Relaxed structures from a DFT study of the etch step (*O)Si(CH3)3 + HBr(g) → (*O)SiBr(CH3)2 + CH4(g) (HBr replacing CH3) on α-cristobalite SiO2(101) with 2.4 OSiMe3 and 2.4 OH per nm²

They can include metastable forms and reference structures, such as a clean host or a free molecule. Learned potentials proposed many of the starting structures, and made any amorphous part.

A slab (BrC11H45O64Si36), relaxed in r2SCAN+rVV10 with the first 40 atoms held:
157
Lattice="12.8567 0 0 -2.0524 12.6918 0 0 0 27.5" pbc="T T F"
H 7.08 2.814 6
H 3.353 5.987 6
H -0.375 9.16 6
H 8.755 12.333 6
H 1.73 0.184 6.474
H 10.859 3.357 6.474
H 7.132 6.53 6.474
H 3.405 9.703 6.474
O 5.86 1.102 7.332
O 2.133 4.275 7.332
O 11.262 7.448 7.332
O 7.535 10.621 7.332
Si 6.589 2.542 7.355
Si 2.862 5.715 7.355
Si -0.866 8.888 7.355
Si 8.264 12.061 7.355
Si 2.254 0.295 7.843
O 9.267 0.518 7.773
Si 11.383 3.467 7.843
O 5.539 3.691 7.773
Si 7.656 6.64 7.843
O 1.812 6.864 7.773
Si 3.929 9.813 7.843
O 10.941 10.037 7.773
O 0 2.816 7.898
O 9.129 5.989 7.898
O 5.402 9.162 7.898
O 1.675 12.335 7.898
Si 5.232 0.017 8.345
O 2.383 1.84 8.29
Si 1.505 3.19 8.345
O 11.512 5.013 8.29
Si 10.634 6.363 8.345
O 7.785 8.186 8.29
Si 6.907 9.536 8.345
O 4.058 11.358 8.29
O 7.806 2.577 8.414
O 4.078 5.75 8.414
O 0.351 8.923 8.414
O 9.481 12.096 8.414
Si 9.104 1.722 8.836
Si 5.376 4.892 8.845
Si 1.649 8.069 8.837
O 10.41 2.672 8.866
O 6.682 5.844 8.866
O 2.957 9.016 8.865
Si 10.779 11.235 8.854
O -0.774 12.191 8.865
O 5.286 0.63 9.839
O 10.671 6.998 9.831
O 6.938 10.152 9.845
O 1.513 3.801 9.852
O 8.888 1.122 10.312
O 5.175 4.293 10.33
O 1.427 7.482 10.319
O 10.594 10.637 10.345
O 9.638 5.046 11.224
O 5.907 8.199 11.241
O 2.139 11.386 11.225
Si 4.854 0.166 11.323
O 0.505 1.873 11.3
Si 10.272 6.531 11.322
Si 6.519 9.691 11.334
Si 1.137 3.358 11.364
O 3.65 6.928 11.632
O 11.106 0.577 11.655
O 7.386 3.762 11.693
Si 9.603 1.146 11.755
Si 5.873 4.31 11.787
Si 2.151 7.511 11.758
O -0.096 10.092 11.783
Si -1.604 10.664 11.826
O 3.747 1.187 11.9
O 9.158 7.532 11.933
O 5.403 10.684 11.95
O 0.038 4.348 12.026
Si 5.114 7.209 12.25
O 6.128 0.203 12.311
Si 12.562 0.877 12.297
O 2.444 3.415 12.309
Si 8.875 4.051 12.252
O 11.566 6.582 12.277
O 7.79 9.739 12.325
Si 1.408 10.408 12.296
O 9.672 2.651 12.353
O 5.92 5.817 12.387
O 2.222 9.011 12.368
O -1.546 12.172 12.409
O 8.741 0.203 12.728
O 1.314 6.564 12.745
Si 3.66 2.495 12.847
O 5.027 3.357 12.771
O 10.363 9.734 12.803
Si -0.06 5.725 12.879
Si 9.019 8.847 12.867
Si 5.33 12.03 12.852
O 5.041 7.831 13.748
O 12.468 1.482 13.797
O 8.876 4.673 13.75
O 1.461 11.046 13.785
H 12.094 2.36 13.914
H 8.474 5.539 13.868
H 4.618 8.69 13.856
H 1.109 11.931 13.922
H 0.098 8.522 14.326
O 3.415 2.001 14.355
O -0.282 5.444 14.446
O 8.722 8.353 14.37
O 5.161 11.654 14.405
H 7.719 2.092 14.649
H 11.278 8.27 14.817
H 6.025 1.701 14.952
H 3.987 4.96 15.17
C -0.545 8.208 15.152
H 9.929 0.194 15.287
C 7.031 1.646 15.372
H 1.003 3.694 15.402
H 2.371 6.818 15.367
H 6.358 9.85 15.434
H 7.068 5.957 15.624
H 5.331 3.943 15.687
Si -0.061 6.51 15.726
Si 5.474 12.584 15.763
Si 3.23 2.686 15.865
C 4.297 4.216 15.907
Si 8.103 8.151 15.869
H 5.679 8.342 16.049
H -0.418 8.937 15.955
H 0.872 2.064 16.063
C 1.423 3.005 16.135
H 8.776 5.741 16.059
C 6.51 9.042 16.148
C 7.89 6.35 16.233
C 1.732 6.585 16.222
C 7.294 12.563 16.153
H 7.061 2.272 16.269
H 7.668 11.587 16.466
H 2.089 5.662 16.674
H 3.412 11.733 16.814
H 4.277 4.697 16.889
H 10.708 5.879 16.904
H 3.321 0.481 16.975
H 9.555 0.575 16.965
H 1.86 7.388 16.954
H 4.874 1.309 17.123
C 3.795 1.453 17.133
H 1.25 3.421 17.13
C 11.773 5.858 17.131
C 4.452 11.84 17.126
H 6.499 9.459 17.155
H 7.598 6.233 17.279
Br 9.579 9.018 17.319
H 12.05 4.825 17.356
H 4.819 10.849 17.392
H -0.93 6.457 18.031
H 4.473 12.457 18.027
H 3.513 1.794 18.133

A slab (BrC11H45O64Si36), relaxed in r2SCAN+rVV10 with the first 40 atoms held:
157
Lattice="12.8567 0 0 -2.0524 12.6918 0 0 0 27.5" pbc="T T F"
H 7.08 2.814 6
H 3.353 5.987 6
H -0.375 9.16 6
H 8.755 12.333 6
H 1.73 0.184 6.474
H 10.859 3.357 6.474
H 7.132 6.53 6.474
H 3.405 9.703 6.474
O 5.86 1.102 7.332
O 2.133 4.275 7.332
O 11.262 7.448 7.332
O 7.535 10.621 7.332
Si 6.589 2.542 7.355
Si 2.862 5.715 7.355
Si -0.866 8.888 7.355
Si 8.264 12.061 7.355
Si 2.254 0.294 7.843
O 9.266 0.518 7.774
Si 11.383 3.467 7.843
O 5.539 3.691 7.774
Si 7.656 6.64 7.843
O 1.812 6.864 7.774
Si 3.929 9.813 7.843
O 10.942 10.037 7.774
O 0 2.816 7.898
O 9.129 5.989 7.898
O 5.402 9.162 7.898
O 1.675 12.335 7.898
Si 5.232 0.017 8.345
O 2.383 1.84 8.29
Si 1.505 3.19 8.345
O 11.512 5.013 8.29
Si 10.634 6.363 8.345
O 7.785 8.186 8.29
Si 6.907 9.536 8.345
O 4.058 11.358 8.29
O 7.806 2.577 8.414
O 4.078 5.75 8.414
O 0.351 8.923 8.414
O 9.48 12.096 8.414
Si 9.103 1.72 8.834
Si 1.647 8.069 8.838
O 10.409 2.671 8.867
Si 5.378 4.891 8.851
O 6.68 5.848 8.865
O 2.957 9.015 8.865
Si 10.778 11.236 8.853
O -0.774 12.191 8.865
O 5.284 0.639 9.834
O 1.516 3.807 9.849
O 10.665 6.993 9.833
O 6.937 10.159 9.842
O 8.877 1.093 10.297
O 5.212 4.293 10.342
O 1.414 7.492 10.322
O 10.597 10.64 10.345
O 2.138 11.413 11.239
Si 4.849 0.196 11.322
O 0.469 1.906 11.298
O 9.611 5.087 11.274
Si 10.26 6.564 11.335
O 5.899 8.232 11.263
Si 6.514 9.723 11.338
Si 1.117 3.384 11.359
O 11.104 0.535 11.628
O 3.641 6.946 11.612
Si 9.613 1.14 11.728
O 7.39 3.783 11.8
Si 5.875 4.334 11.819
Si 2.146 7.529 11.756
O -0.092 10.102 11.784
Si -1.596 10.687 11.821
O 3.741 1.222 11.886
O 9.161 7.595 11.918
O 5.404 10.731 11.942
O 0.027 4.395 11.998
O 6.124 0.247 12.31
Si 12.546 0.882 12.28
O 9.731 2.658 12.263
O 2.415 3.432 12.317
Si 8.907 4.049 12.301
O 11.561 6.63 12.283
Si 5.094 7.237 12.256
O 7.784 9.787 12.331
Si 1.409 10.426 12.299
O 5.901 5.848 12.397
O 2.228 9.031 12.364
O -1.519 12.201 12.388
O 8.739 0.247 12.74
Si 3.64 2.519 12.848
O 4.999 3.391 12.788
O 1.309 6.597 12.759
O 10.363 9.786 12.817
Si 5.326 12.073 12.848
Si -0.069 5.758 12.871
Si 9.019 8.896 12.863
O 4.973 7.87 13.746
O 12.417 1.472 13.785
O 9.035 4.541 13.829
H 4.531 8.721 13.826
O 1.449 11.056 13.794
H 12.007 2.335 13.902
H 1.1 11.944 13.925
H 8.485 5.225 14.225
O 3.387 2.003 14.349
O -0.291 5.452 14.433
O 8.74 8.422 14.378
H 0.062 8.539 14.409
O 5.144 11.697 14.4
H 7.702 2.146 14.702
H 11.231 8.263 14.826
H 5.996 1.751 14.931
H 3.898 4.974 15.177
C -0.607 8.198 15.203
H 9.889 0.17 15.343
C 6.985 1.687 15.389
H 0.936 3.665 15.381
H 6.356 9.94 15.416
H 2.31 6.843 15.479
H 5.257 3.984 15.696
Si -0.125 6.482 15.742
Si 5.413 12.621 15.768
Si 3.175 2.687 15.856
C 4.216 4.231 15.912
Si 8.152 8.321 15.892
H 5.706 8.388 15.944
H 0.824 2.027 16.021
H -0.503 8.909 16.027
C 1.36 2.974 16.11
C 6.502 9.111 16.109
C 7.226 12.601 16.211
H 6.98 2.295 16.298
Br 7.791 6.138 16.348
C 1.646 6.568 16.302
H 7.568 11.64 16.594
H 2.003 5.632 16.727
H 10.61 5.718 16.767
H 9.701 9.956 16.85
H 3.327 11.77 16.762
H 4.185 4.709 16.894
H 3.286 0.481 16.964
H 9.474 0.66 16.983
H 4.821 1.336 17.142
C 3.74 1.461 17.132
H 1.172 3.375 17.109
C 11.654 5.78 17.081
H 1.74 7.341 17.071
H 10.3 8.314 17.113
C 9.406 8.934 17.104
H 6.427 9.488 17.13
C 4.363 11.848 17.095
H 11.983 4.768 17.328
H 4.71 10.841 17.324
H 11.702 6.378 17.994
H 4.379 12.428 18.02
H 3.433 1.797 18.126
H 8.978 8.938 18.108

A slab (BrC11H45O64Si36), relaxed in r2SCAN+rVV10 with the first 40 atoms held:
157
Lattice="12.8567 0 0 -2.0524 12.6918 0 0 0 27.5" pbc="T T F"
H 7.08 2.814 6
H 3.353 5.987 6
H -0.375 9.16 6
H 8.755 12.333 6
H 1.73 0.184 6.474
H 10.859 3.357 6.474
H 7.132 6.53 6.474
H 3.405 9.703 6.474
O 5.86 1.102 7.332
O 2.133 4.275 7.332
O 11.262 7.448 7.332
O 7.535 10.621 7.332
Si 6.589 2.542 7.355
Si 2.862 5.715 7.355
Si -0.866 8.888 7.355
Si 8.264 12.061 7.355
Si 2.254 0.295 7.843
O 9.267 0.518 7.773
Si 11.383 3.467 7.843
O 5.539 3.691 7.773
Si 7.656 6.64 7.843
O 1.812 6.864 7.773
Si 3.929 9.813 7.843
O 10.941 10.037 7.773
O 0 2.816 7.898
O 9.129 5.989 7.898
O 5.402 9.162 7.898
O 1.675 12.335 7.898
Si 5.232 0.017 8.345
O 2.383 1.84 8.29
Si 1.505 3.19 8.345
O 11.512 5.013 8.29
Si 10.634 6.363 8.345
O 7.785 8.186 8.29
Si 6.907 9.536 8.345
O 4.058 11.358 8.29
O 7.806 2.577 8.414
O 4.078 5.75 8.414
O 0.351 8.923 8.414
O 9.481 12.096 8.414
Si 9.103 1.724 8.836
Si 1.649 8.067 8.838
Si 10.779 11.238 8.845
O 10.412 2.671 8.865
Si 5.375 4.888 8.852
O 6.68 5.845 8.865
O 2.955 9.018 8.865
O -0.773 12.19 8.866
O 5.281 0.65 9.829
O 1.549 3.807 9.842
O 10.686 6.978 9.839
O 6.898 10.144 9.857
O 8.88 1.14 10.317
O 5.186 4.281 10.337
O 1.44 7.468 10.316
O 10.578 10.64 10.331
O 0.513 1.858 11.239
O 9.587 5.047 11.221
O 2.198 11.394 11.233
Si 4.876 0.192 11.321
Si 1.131 3.348 11.333
Si 10.258 6.514 11.324
O 5.907 8.234 11.344
Si 6.532 9.721 11.378
O 11.11 0.592 11.616
O 3.655 6.924 11.667
O -0.063 10.123 11.69
Si 9.613 1.173 11.751
O 7.358 3.736 11.764
Si 5.847 4.306 11.814
Si 2.153 7.497 11.763
Si -1.574 10.669 11.785
O 3.756 1.194 11.908
O 0.009 4.346 11.929
O 9.154 7.541 11.904
O 5.448 10.707 12.069
Si 12.569 0.876 12.248
O 6.169 0.25 12.278
O 2.393 3.395 12.333
Si 8.855 4.062 12.284
O 11.53 6.548 12.314
Si 5.11 7.213 12.318
O 7.858 9.779 12.302
Si 1.426 10.406 12.259
O 9.685 2.675 12.359
O 5.918 5.816 12.388
O 2.213 9.002 12.357
O -1.541 12.172 12.389
O 8.778 0.232 12.743
O 1.286 6.557 12.736
O 4.964 3.384 12.8
Si -0.067 5.681 12.843
Si 9.072 8.859 12.829
O 10.442 9.71 12.775
Si 3.619 2.491 12.873
Si 5.347 12.098 12.901
O 12.478 1.496 13.743
O 8.89 4.707 13.774
O 5.011 7.752 13.838
O 1.412 11.024 13.758
H 12.104 2.375 13.856
H 8.428 5.54 13.909
H 1.04 11.902 13.884
H 4.879 8.685 14.025
H 7.489 2.245 14.215
O 3.343 1.973 14.36
O -0.239 5.279 14.389
O 8.824 8.374 14.352
O 5.128 11.878 14.478
H 0.349 8.41 14.743
H 5.871 1.991 14.851
H 11.491 8.033 14.906
C 6.929 1.96 15.108
H 9.905 0.545 15.194
H 9.393 11.313 15.195
H 2.478 6.422 15.331
C -0.396 7.952 15.4
H 0.987 3.417 15.53
Si 7.487 0.289 15.705
H 10.784 10.333 15.666
Si 0.06 6.179 15.765
Si 2.869 1.846 15.942
H 7.118 2.731 15.858
Si 8.751 9.016 15.86
C 9.748 10.574 15.915
H -0.153 12.27 15.878
H 0.401 1.831 16.016
C 9.303 0.415 16.095
H 1.6 12.153 16.067
C 1.177 2.574 16.195
C 1.871 6.134 16.194
H -0.422 8.551 16.315
Br 6.599 9.441 16.298
C 2.771 0.032 16.36
H 2.209 5.157 16.539
H 4.332 3.731 16.605
H 7.617 12.235 16.634
H 9.465 1.294 16.726
H 10.827 5.316 16.762
H 9.726 11.031 16.906
C 4.106 2.741 17.009
H 8.702 6.824 16.962
H 2.079 6.856 16.989
H 5.046 2.198 17.097
C 11.866 5.397 17.086
H 10.315 7.548 17.058
C 9.249 7.758 17.112
H 3.434 12.362 17.054
H 1.084 2.927 17.226
C 4.509 12.426 17.22
H -0.633 4.387 17.292
H 0.587 12.601 17.439
H 4.859 11.45 17.558
H 6.731 0.445 18.034
H 3.702 2.875 18.015
H 11.891 5.959 18.023
H 9.018 8.123 18.114
